Relaxed structures from a DFT study of these cases:
- an O vacancy with added S near the interface of amorphous Al2O3 on amorphous InGaZnO4
- an O vacancy near the interface of amorphous Al2O3 on amorphous InGaZnO4

They can include metastable forms and reference structures, such as a clean host or a free molecule. Learned potentials proposed many of the starting structures, and made any amorphous part.

A periodic cell (Al52Ga20In20O157SZn20, charge +1, net moment 1 μB), relaxed in r2SCAN:
270
Lattice="11 0 0 0 11 0 0 0 25.6374" pbc="T T T"
Ga 8.31 3.759 0.342
O 7.602 9.501 0.254
O 0.303 9.942 0.273
In 2.588 3.961 0.521
Zn 6.974 0.274 0.695
Zn 3.593 0.541 0.701
O 5.727 7.195 0.678
Ga 5.716 5.311 1.102
O 9 5.328 1.112
In 3.599 7.516 1.101
In 9.438 9.108 1.09
O 5.901 3.24 1.201
In 10.974 6.158 1.185
O 1.415 7.736 1.161
O 3.862 5.391 1.353
O 3.131 2.211 1.644
O 9.086 2.654 1.633
O 3.382 9.81 1.603
Zn 10.983 2.91 1.665
O 0.436 0.995 1.783
Zn 1.506 9.66 1.857
O 0.951 4.474 2.184
O 5.847 0.284 2.355
O 8.826 10.601 2.516
Ga 5.82 2.11 2.586
O 9.668 7.543 2.554
O 6.421 5.558 2.888
Zn 8.476 5.81 2.966
Ga 10.402 0.311 3.128
O 4.337 7.699 3.107
Ga 2.876 2.014 3.43
Zn 8.86 2.85 3.534
O 0.428 9.724 3.501
In 4.333 9.878 3.485
O 1.082 6.704 3.715
O 7.164 2.072 3.864
O 4.618 2.682 3.898
Zn 5.001 4.692 3.978
Ga 1.356 4.858 3.972
Ga 10.773 7.974 3.979
O 2.964 0.354 4.159
In 7.437 10.916 4.197
O 1.657 2.985 4.348
O 9.36 4.531 4.262
Zn 2.901 7.115 4.273
In 6.074 7.322 4.303
O 10.101 1.444 4.542
O 6.073 9.389 4.483
O 3.217 5.179 4.576
O 7.967 6.896 5.015
Zn 1.649 10.188 5.001
O 2.995 8.828 5.135
Ga 5.748 2.394 5.498
O 6.171 4.214 5.544
Zn 0.115 2.894 5.618
O 8.807 10.059 5.562
O 10.709 8.1 5.782
O 0.837 4.843 5.88
O 6.646 0.896 6.009
In 8.264 4.973 5.95
O 5.094 6.785 6.122
In 2.793 4 6.347
In 9.81 0.494 6.633
O 4.146 2.291 6.562
In 8.71 8.221 6.63
Zn 0.287 6.465 6.707
O 0.878 10.714 6.7
In 3.911 8.249 6.926
O 9.718 2.6 7.047
Zn 2.754 0.857 7.06
O 1.506 2.478 7.138
Zn 5.629 5.328 7.355
O 9.41 6.233 7.369
O 4.178 10.339 7.354
O 1.79 7.565 7.56
Ga 0.816 9.169 7.748
In 6.355 10.789 7.716
O 7.414 4.384 7.791
O 7.009 8.772 7.788
O 3.962 4.465 8.05
O 8.428 0.361 8.283
O 10.111 8.877 8.409
In 8.056 2.513 8.48
Ga 4.362 2.652 8.506
O 6.032 1.845 8.63
In 0.238 3.035 8.709
Zn 8.516 5.476 8.985
O 4.179 8.223 9.042
O 3.297 1.124 9.08
O 5.897 6.026 9.279
O 1.891 9.684 9.251
Ga 3.82 10.108 9.256
O 10.913 1.069 9.354
Zn 2.205 7.515 9.53
O 9.472 3.824 9.623
In 6.291 8.069 9.605
Zn 1.599 0.488 9.941
Ga 9.946 7.832 9.942
O 5.629 10.354 9.902
O 1.64 3.837 10.019
In 9.347 0.093 10.244
O 8.274 7.004 10.178
Ga 4.613 5.216 10.274
O 0.425 6.83 10.31
O 4.512 3.348 10.376
Zn 6.01 1.393 10.544
O 7.959 1.662 10.584
O 3.12 6.325 10.784
O 9.676 9.261 11.133
Ga 2.862 2.943 11.16
O 3.353 9.322 11.522
O 2.184 1.306 11.594
In 9.166 2.999 11.605
In 1.138 5.239 11.568
Zn 7.421 6.241 11.903
Ga 4.195 7.413 11.934
O 5.868 8.347 11.89
O 5.337 5.812 12.027
Zn 5.063 10.242 12.028
O 5.171 1.155 12.222
O 10.131 0.894 12.286
O 0.014 3.44 12.35
O 8.123 4.567 12.443
O 2.759 4.107 12.579
Ga 0.888 1.287 12.84
Ga 9.75 8.737 12.888
Ga 2.178 9.158 12.937
O 8.213 7.667 13.156
O 0.555 8.188 13.167
Zn 4.366 4.673 13.407
O 0.406 5.556 13.538
O 3.278 7.686 13.504
O 7.798 2.103 13.631
Ga 5.952 1.819 13.711
Ga 6.628 8.395 13.725
O 1.569 10.695 13.763
O 5.862 3.643 14.042
O 6.018 10.107 13.97
Al 10.986 3.92 14.131
Al 7.685 3.998 14.06
In 9.433 1.018 14.332
O 9.565 9.855 14.279
O 0.502 2.119 14.44
Al 0.627 6.966 14.49
O 9.338 3.72 14.908
O 7.389 5.561 15.004
O 4.101 5.72 15.227
O 5.691 7.639 15.234
O 3.439 9.554 15.237
O 5.105 1.286 15.317
Al 3.654 7.585 15.312
Al 4.986 10.501 15.35
O 10.191 7.278 15.436
Al 1.907 10.468 15.527
O 1.969 6.824 15.575
O 3.04 3.367 15.755
O 0.714 4.235 15.844
Al 5.773 5.733 15.829
Al 8.662 6.479 15.916
Al 9.8 9.054 15.886
Al 2.45 5.059 15.982
Al 1.347 2.496 16.133
O 8.176 8.206 16.249
O 2.196 0.975 16.308
O 0.51 9.63 16.292
S 8.636 0.096 16.447
Al 4.564 2.719 16.377
O 5.688 4.113 16.745
O 10.549 1.933 16.795
Al 9.653 3.532 16.757
Al 6.554 8.268 16.943
O 5.52 9.762 16.855
O 8.893 5.19 17.143
O 3.879 7.682 17.261
O 7.976 2.874 17.363
O 6.582 6.402 17.388
Al 7.201 4.455 17.636
O 2.449 5.26 17.758
O 2.745 10.206 17.813
O 4.279 1.931 17.925
Al 4.171 9.292 17.928
O 1.574 2.659 18.071
Al 0.967 9.646 18.069
Al 2.615 1.062 18.188
Al 7.881 1.337 18.159
Al 2.686 6.892 18.34
O 10.324 3.628 18.539
O 1.36 8.001 18.542
O 6.453 0.553 18.72
Al 10.899 1.882 18.719
Al 1.166 4.367 18.693
O 6.767 8.536 18.717
O 10.224 9.198 18.661
O 0.856 0.276 18.846
O 0.145 5.824 18.948
O 9.308 1.031 19.111
Al 7.209 6.831 19.18
Al 9.473 5.127 19.266
O 8.952 6.895 19.339
Al 10.703 7.526 19.318
O 7.473 4.816 19.35
Al 5.076 1.545 19.515
O 4.567 9.354 19.686
Al 9.506 10.385 19.756
O 3.328 0.938 19.94
O 3.457 6.763 19.933
Al 6.384 9.979 19.851
O 1.923 4.289 20.361
O 5.949 6.429 20.375
O 0.516 1.984 20.486
O 6.013 2.83 20.457
O 7.999 10.187 20.554
Al 0.998 0.255 20.768
Al 6.164 4.663 20.82
Al 4.847 7.79 20.783
O 5.553 0.382 20.928
O 2.078 9.801 20.889
O 9.779 4.761 20.982
O 0.113 7.533 21.048
Al 3.764 10.51 20.998
Al 2.972 5.527 21.09
O 10.469 10.435 21.17
Al 1.355 3.056 21.523
O 6.216 8.801 21.492
O 4.399 4.612 21.653
Al 1.669 8.222 21.816
Al 6.61 1.684 21.854
Al 0.069 5.832 21.855
O 3.622 8.261 22.039
O 1.841 6.325 22.18
Al 7.61 9.634 22.188
O 8.28 2.369 22.274
O 7.205 4.89 22.323
Al 8.886 4.225 22.426
O 2.734 2.506 22.546
O 1.034 0.53 22.583
O 0.472 4.03 22.664
O 3.878 10.955 22.807
Al 10.639 10.29 22.94
O 6.997 0.127 23.036
Al 4.176 3.427 22.959
O 9.081 9.11 23.042
O 5.637 2.448 23.149
O 9.804 5.973 23.134
O 0.793 8.902 23.321
Al 2.501 0.905 23.359
O 5.04 6.451 23.618
Al 6.6 5.785 23.741
Al 4.165 7.924 23.667
Al 9.296 7.494 23.807
Al 5.367 10.843 23.776
Al 8.736 1.756 23.895
O 10.024 0.565 24.234
O 9.339 3.567 24.224
O 7.596 7.191 24.224
O 5.383 9.138 24.281
Al 0.123 3.972 24.358
O 4.093 3.516 24.723
O 2.85 8.06 24.795
O 2.174 0.567 25.013
Al 5.742 2.674 25.045
Al 1.07 8.418 25.049
O 6.716 4.626 25.118
O 5.226 0.839 25.249
O 7.529 1.976 25.197
O 1.027 5.185 25.233
Al 6.582 8.245 25.241
O 10.291 7.691 25.267
O 0.608 2.611 25.375
Al 0.471 0.776 25.548

A periodic cell (Al52Ga20In20O157SZn20, charge +3, net moment 1 μB), relaxed in r2SCAN:
270
Lattice="11 0 0 0 11 0 0 0 25.6374" pbc="T T T"
Ga 8.353 3.722 0.106
O 7.649 9.448 0.202
O 0.322 9.902 0.278
In 2.652 3.987 0.548
Zn 3.565 0.539 0.744
O 5.815 7.162 0.715
Zn 6.87 0.05 0.874
Ga 5.759 5.276 1.136
In 3.668 7.523 1.114
In 9.475 9.072 1.078
O 5.853 3.202 1.203
O 9.066 5.198 1.181
In 0.069 6.141 1.221
O 1.469 7.722 1.164
O 3.91 5.402 1.373
Zn 0.123 2.881 1.623
O 9.168 2.995 1.639
O 3.397 9.788 1.613
O 0.291 0.973 1.727
O 3.044 2.201 1.658
Zn 1.524 9.631 1.87
O 1.006 4.46 2.189
O 5.755 0.271 2.425
O 9.678 7.488 2.521
O 8.768 10.585 2.474
Ga 5.852 2.107 2.612
O 6.452 5.518 2.91
Ga 10.354 0.265 3.134
Zn 8.476 5.819 3.052
O 4.355 7.685 3.125
Ga 2.885 2.015 3.466
O 0.395 9.697 3.475
In 4.307 9.86 3.538
Zn 8.915 2.855 3.597
O 1.079 6.68 3.674
O 7.256 2.013 3.782
O 4.637 2.663 3.912
Zn 5.011 4.69 4.012
Ga 1.361 4.843 3.996
Ga 10.765 7.936 3.972
O 2.916 0.337 4.146
In 7.428 10.904 4.242
O 9.397 4.54 4.292
Zn 2.899 7.094 4.269
In 6.077 7.314 4.332
O 1.643 2.977 4.359
O 10.109 1.436 4.519
O 6.066 9.377 4.517
O 3.22 5.165 4.588
O 7.981 6.876 4.999
Zn 1.609 10.166 5
O 2.971 8.812 5.124
O 6.191 4.184 5.546
Ga 5.683 2.398 5.561
Zn 0.12 2.885 5.639
O 8.832 10.072 5.563
O 10.696 8.081 5.761
O 0.837 4.857 5.892
O 6.601 0.902 5.991
In 8.28 4.956 5.983
O 5.081 6.77 6.132
In 2.769 4.032 6.395
O 4.092 2.303 6.581
In 8.709 8.227 6.633
In 9.813 0.501 6.674
Zn 0.275 6.471 6.732
O 0.872 10.714 6.698
In 3.898 8.248 6.927
O 9.682 2.618 7.024
Zn 2.717 0.854 7.082
O 1.479 2.49 7.155
Zn 5.627 5.344 7.388
O 9.398 6.239 7.381
O 4.148 10.338 7.358
O 1.779 7.574 7.556
In 6.322 10.79 7.712
O 7.393 4.401 7.809
O 6.989 8.773 7.763
Ga 0.811 9.179 7.765
O 3.959 4.477 8.074
O 8.388 0.37 8.272
O 10.096 8.884 8.392
In 8.026 2.521 8.477
Ga 4.333 2.657 8.531
O 6.003 1.849 8.612
In 0.212 3.047 8.721
Zn 8.495 5.49 9.004
O 4.162 8.217 9.04
O 3.277 1.124 9.089
O 10.877 1.054 9.291
O 5.89 6.034 9.31
O 1.868 9.689 9.263
Ga 3.797 10.101 9.272
Zn 2.192 7.507 9.525
O 9.451 3.832 9.617
In 6.28 8.083 9.596
Zn 1.563 0.503 9.927
Ga 9.931 7.842 9.93
O 5.62 10.35 9.892
O 1.634 3.836 10.016
In 9.316 0.106 10.233
O 8.256 7.024 10.179
Ga 4.595 5.221 10.289
O 0.405 6.83 10.291
O 4.501 3.352 10.391
Zn 5.988 1.394 10.532
O 7.931 1.676 10.572
O 3.097 6.327 10.794
O 9.645 9.274 11.113
Ga 2.851 2.939 11.168
O 3.348 9.332 11.492
O 2.145 1.31 11.579
In 9.127 3.024 11.594
In 1.131 5.243 11.55
Zn 7.385 6.261 11.895
Ga 4.175 7.425 11.937
O 5.852 8.355 11.899
O 5.304 5.824 12.048
Zn 5.058 10.246 12.022
O 5.128 1.158 12.202
O 10.101 0.913 12.256
O 10.99 3.433 12.336
O 8.07 4.578 12.429
O 2.731 4.096 12.591
Ga 0.851 1.323 12.823
Ga 9.717 8.745 12.863
Ga 2.144 9.182 12.88
O 0.532 8.206 13.116
O 8.195 7.665 13.171
Zn 4.329 4.691 13.413
O 0.414 5.554 13.528
O 3.246 7.727 13.501
O 7.744 2.121 13.603
Ga 5.902 1.831 13.686
Ga 6.607 8.41 13.722
O 1.554 10.713 13.728
Al 7.64 4.008 14.047
O 6.009 10.124 13.976
O 5.808 3.646 14.072
Al 10.96 3.921 14.102
O 9.528 9.882 14.243
In 9.371 1.029 14.271
O 0.476 2.122 14.447
Al 0.624 6.992 14.439
O 9.309 3.734 14.868
O 7.342 5.583 14.977
O 5.666 7.664 15.244
O 5.071 1.304 15.3
O 4.06 5.742 15.257
Al 3.624 7.612 15.304
O 3.425 9.581 15.268
O 10.182 7.321 15.367
Al 4.975 10.52 15.351
Al 1.883 10.494 15.476
O 1.933 6.846 15.568
O 2.994 3.404 15.792
Al 5.742 5.763 15.829
Al 8.651 6.52 15.811
Al 9.788 9.082 15.836
O 0.636 4.236 15.854
Al 2.376 5.088 15.991
Al 1.326 2.503 16.138
O 8.169 8.238 16.212
O 2.171 0.972 16.321
Al 4.564 2.763 16.334
O 0.497 9.654 16.257
S 8.72 0.164 16.455
Al 9.731 3.65 16.707
O 5.696 4.142 16.753
O 10.557 2.001 16.851
Al 6.563 8.299 16.928
O 5.523 9.793 16.87
O 8.911 5.271 17.06
O 3.851 7.71 17.258
O 8.048 2.951 17.375
O 6.573 6.435 17.395
Al 7.246 4.516 17.586
O 2.258 5.322 17.783
O 4.289 1.938 17.873
Al 4.168 9.316 17.921
O 2.716 10.19 17.875
Al 0.93 9.645 18.025
Al 7.928 1.407 18.138
O 1.592 2.662 18.106
Al 2.624 1.067 18.168
Al 2.659 6.934 18.317
O 1.225 7.92 18.422
O 10.42 3.804 18.534
O 10.172 9.23 18.63
O 6.503 0.611 18.729
Al 10.923 1.925 18.72
O 6.832 8.562 18.712
Al 1.205 4.338 18.832
O 0.83 0.267 18.856
Al 7.229 6.842 19.146
O 9.321 1.122 19.157
O 7.488 4.841 19.334
Al 10.66 7.58 19.324
Al 5.093 1.593 19.443
O 8.995 6.847 19.363
Al 9.421 5.058 19.469
O 0.2 5.82 19.74
O 4.62 9.4 19.682
Al 9.533 10.453 19.735
Al 6.441 10.008 19.823
O 3.381 0.988 19.917
O 3.496 6.795 19.87
O 5.97 2.888 20.436
O 2.107 4.193 20.385
O 5.985 6.463 20.378
O 0.563 1.997 20.485
O 8.041 10.218 20.572
Al 1.052 0.263 20.749
Al 6.136 4.708 20.813
Al 4.873 7.824 20.753
O 5.602 0.42 20.944
O 2.204 9.874 20.933
O 0.173 8.093 20.968
Al 3.854 10.601 20.988
O 9.649 4.397 21.079
Al 2.994 5.582 21.055
O 10.54 10.392 21.14
Al 1.498 2.974 21.541
O 6.231 8.828 21.491
O 4.401 4.677 21.708
Al 0.09 5.547 21.685
Al 6.52 1.753 21.785
O 1.704 6.448 21.925
Al 1.78 8.325 21.861
O 3.664 8.153 22.06
Al 7.657 9.572 22.169
O 8.203 2.165 22.334
O 7.163 4.785 22.327
Al 8.723 3.907 22.444
O 1.047 0.558 22.579
O 2.843 2.425 22.559
O 0.665 4.04 22.637
O 9.99 6.219 22.828
O 3.936 10.908 22.832
Al 10.689 10.263 22.928
Al 4.208 3.443 22.988
O 9.137 9.109 23.006
O 7.083 0.013 23.184
O 5.642 2.406 23.175
Al 2.534 0.848 23.381
O 0.883 8.948 23.355
Al 6.666 5.741 23.745
O 5.113 6.412 23.692
Al 9.398 7.497 23.743
Al 4.215 7.861 23.691
Al 8.4 1.174 23.836
Al 5.386 10.769 23.841
O 9.362 3.855 24.138
O 9.967 0.431 24.205
O 7.695 7.132 24.196
Al 0.156 3.965 24.306
O 5.418 9.07 24.306
O 4.121 3.495 24.746
O 2.886 7.995 24.793
O 2.164 0.542 25.029
Al 5.74 2.612 25.09
O 6.752 4.604 25.136
Al 1.113 8.387 25.063
O 7.577 1.962 25.2
O 1.072 5.131 25.243
Al 6.647 8.157 25.216
O 5.258 0.78 25.3
O 0.493 2.549 25.294
O 10.335 7.629 25.261
Al 0.426 0.735 25.511

A periodic cell (Al52Ga20In20O157SZn20, charge +3, net moment 1 μB), relaxed in r2SCAN:
270
Lattice="11 0 0 0 11 0 0 0 25.6374" pbc="T T T"
Ga 8.28 3.713 0.111
O 7.601 9.462 0.222
O 0.289 9.894 0.243
In 2.611 3.966 0.515
Zn 3.519 0.541 0.702
O 5.737 7.175 0.671
Zn 6.829 0.121 0.776
Ga 5.711 5.289 1.105
In 3.618 7.529 1.103
O 1.431 7.717 1.144
In 9.432 9.088 1.085
O 5.827 3.209 1.176
O 9.013 5.194 1.163
In 0.028 6.136 1.221
O 3.862 5.395 1.342
Zn 0.092 2.868 1.627
O 9.131 2.989 1.637
O 3.356 9.811 1.619
O 0.268 0.955 1.715
O 3.024 2.196 1.659
Zn 1.481 9.632 1.846
O 0.958 4.459 2.202
O 5.771 0.288 2.401
O 9.654 7.489 2.528
O 8.775 10.578 2.512
Ga 5.834 2.122 2.594
O 6.418 5.542 2.886
Zn 8.441 5.826 3.031
O 4.337 7.703 3.112
Ga 10.358 0.268 3.151
Ga 2.874 2.029 3.471
O 0.398 9.7 3.487
In 4.284 9.885 3.526
Zn 8.908 2.864 3.601
O 1.068 6.697 3.68
O 7.222 2.06 3.795
O 4.63 2.692 3.905
Zn 4.994 4.715 3.997
Ga 1.343 4.859 4.001
Ga 10.743 7.943 3.976
O 2.911 0.365 4.194
In 7.413 10.925 4.224
O 9.385 4.565 4.271
Zn 2.888 7.115 4.268
In 6.064 7.346 4.326
O 1.641 2.998 4.377
O 10.107 1.456 4.525
O 6.042 9.409 4.511
O 3.211 5.188 4.59
O 7.963 6.907 5.014
Zn 1.595 10.163 5.028
O 2.967 8.825 5.133
Ga 5.704 2.428 5.543
O 6.186 4.235 5.558
O 8.799 10.097 5.589
Zn 0.144 2.894 5.672
O 10.681 8.11 5.767
O 0.838 4.896 5.91
O 6.639 0.947 5.996
In 8.326 5.002 5.981
O 5.069 6.802 6.13
In 2.778 4.077 6.412
O 4.117 2.354 6.582
In 9.793 0.526 6.678
In 8.714 8.256 6.663
O 0.862 10.747 6.729
Zn 0.306 6.528 6.752
In 3.899 8.284 6.938
Zn 2.734 0.905 7.047
O 9.71 2.638 7.049
O 1.498 2.533 7.187
Zn 5.671 5.367 7.341
O 4.189 10.384 7.311
O 9.418 6.28 7.391
O 1.775 7.649 7.596
In 6.379 10.835 7.713
O 7.432 4.443 7.797
O 7.003 8.815 7.784
Ga 0.815 9.252 7.851
O 4.004 4.522 8.077
O 8.43 0.408 8.33
In 8.063 2.56 8.518
Ga 4.359 2.684 8.537
O 10.112 8.944 8.497
O 6.039 1.891 8.621
In 0.228 3.086 8.771
Zn 8.517 5.554 9.02
O 3.293 1.151 9.057
O 4.184 8.302 9.055
O 5.918 6.089 9.229
Ga 3.847 10.201 9.203
O 1.93 9.749 9.314
O 10.907 1.12 9.427
O 9.441 3.879 9.633
Zn 2.205 7.613 9.58
In 6.291 8.141 9.623
O 5.621 10.413 9.912
Zn 1.612 0.546 9.988
O 1.643 3.93 10.021
Ga 9.95 7.956 10.082
Ga 4.6 5.252 10.189
O 8.28 7.105 10.194
In 9.349 0.161 10.348
O 4.489 3.384 10.375
O 0.439 6.96 10.394
Zn 6.017 1.398 10.536
O 7.96 1.719 10.617
O 3.129 6.354 10.719
Ga 2.835 3.033 11.182
O 9.695 9.366 11.308
O 2.189 1.386 11.607
In 1.137 5.351 11.596
In 9.143 3.066 11.661
O 3.367 9.284 11.726
O 5.355 5.828 11.934
Zn 7.431 6.364 11.9
Ga 4.182 7.441 11.903
O 5.905 8.33 11.87
Zn 4.993 10.308 12.111
O 5.176 1.235 12.217
O 10.979 3.618 12.312
O 8.176 4.724 12.44
O 10.117 0.977 12.474
O 2.753 4.205 12.59
Ga 0.932 1.23 12.887
Ga 9.761 8.919 13.117
O 8.266 7.788 13.261
Ga 2.311 9.104 13.254
Zn 4.337 4.855 13.38
O 0.524 8.309 13.43
O 3.258 7.359 13.477
Ga 5.967 2.05 13.609
O 7.822 2.27 13.584
O 0.479 5.646 13.618
Ga 6.598 8.382 13.71
O 1.555 10.75 13.807
O 5.98 10.089 13.899
O 5.878 3.851 13.998
Al 7.737 4.112 14.03
Al 0.068 4.006 14.101
O 0.697 2.296 14.367
In 9.547 1.355 14.578
Al 0.631 7.005 14.647
O 9.617 9.968 14.67
O 9.411 3.727 14.875
O 7.473 5.58 15.061
O 3.163 9.271 15.069
O 5.721 7.591 15.225
O 5.244 1.451 15.274
O 4.117 5.681 15.309
Al 3.641 7.511 15.303
Al 1.936 10.453 15.543
Al 5.724 10.785 15.464
O 1.981 6.777 15.708
O 10.241 7.25 15.683
O 3.039 3.371 15.772
Al 5.813 5.681 15.811
S 7.964 0.102 16.01
O 0.685 4.251 15.953
Al 2.456 5.043 16.041
Al 8.67 6.492 16.038
Al 1.385 2.487 16.098
Al 9.871 8.975 16.234
O 2.251 0.969 16.295
Al 4.578 2.758 16.369
O 8.19 8.21 16.374
O 0.551 9.653 16.351
O 10.577 1.907 16.611
Al 9.806 3.571 16.721
O 5.74 4.082 16.744
O 5.473 9.717 16.803
Al 6.514 8.202 16.929
O 8.941 5.149 17.2
O 8.058 2.823 17.309
O 3.938 7.644 17.293
O 6.623 6.361 17.388
Al 7.255 4.378 17.621
O 2.489 5.199 17.821
O 2.784 10.182 17.771
O 4.322 1.91 17.885
Al 4.19 9.261 17.913
Al 7.918 1.243 17.996
Al 2.667 1.043 18.138
O 1.588 2.586 18.067
Al 1.063 9.606 18.054
Al 2.721 6.854 18.329
O 10.156 9.104 18.423
O 10.356 3.545 18.526
Al 10.922 1.798 18.63
O 1.368 7.955 18.551
O 6.488 0.522 18.686
Al 1.188 4.287 18.688
O 6.736 8.499 18.71
O 0.869 0.197 18.834
O 9.347 0.864 18.891
O 0.149 5.744 18.974
Al 7.21 6.79 19.156
Al 10.703 7.448 19.229
O 7.478 4.764 19.342
Al 9.46 5.043 19.261
O 8.962 6.848 19.34
Al 5.101 1.521 19.461
Al 9.507 10.276 19.642
O 4.576 9.345 19.682
Al 6.397 9.945 19.829
O 3.381 0.904 19.892
O 3.471 6.732 19.935
O 5.98 2.829 20.415
O 1.923 4.221 20.357
O 5.965 6.406 20.375
O 0.48 1.913 20.455
O 8.025 10.13 20.515
Al 0.979 0.193 20.723
Al 6.155 4.647 20.794
Al 4.849 7.762 20.772
O 5.614 0.37 20.922
O 2.1 9.771 20.86
O 9.754 4.667 20.982
O 0.141 7.491 20.972
Al 3.774 10.491 20.967
Al 2.977 5.468 21.054
O 10.489 10.28 21.061
Al 1.325 2.988 21.497
O 6.209 8.792 21.491
O 4.391 4.566 21.657
Al 6.566 1.723 21.765
Al 0.054 5.746 21.828
Al 1.706 8.197 21.79
O 3.621 8.225 22.03
O 1.816 6.303 22.103
Al 7.632 9.569 22.146
O 8.236 2.277 22.261
O 7.185 4.816 22.307
Al 8.845 4.099 22.41
O 0.993 0.445 22.544
O 2.709 2.423 22.509
O 0.503 4.007 22.645
O 3.883 10.92 22.779
Al 4.144 3.351 22.931
Al 10.63 10.194 22.867
O 9.091 9.044 22.989
O 7.1 0.083 23.104
O 5.603 2.345 23.135
O 9.846 6.009 23.076
Al 2.465 0.831 23.326
O 0.786 8.824 23.286
O 5.052 6.445 23.599
Al 6.598 5.752 23.705
Al 4.171 7.911 23.657
Al 8.451 1.318 23.78
Al 9.312 7.46 23.802
Al 5.369 10.829 23.757
O 9.945 0.429 24.158
O 9.312 3.689 24.166
O 7.611 7.14 24.215
Al 0.093 3.94 24.33
O 5.398 9.123 24.255
O 4.068 3.458 24.695
O 2.857 8.046 24.783
O 2.126 0.529 24.985
Al 1.07 8.377 25.033
Al 5.695 2.613 25.053
O 6.688 4.608 25.099
O 7.524 1.94 25.189
O 1.018 5.122 25.245
Al 6.584 8.2 25.206
O 5.205 0.785 25.259
O 0.503 2.54 25.314
O 10.278 7.634 25.287
Al 0.393 0.722 25.479
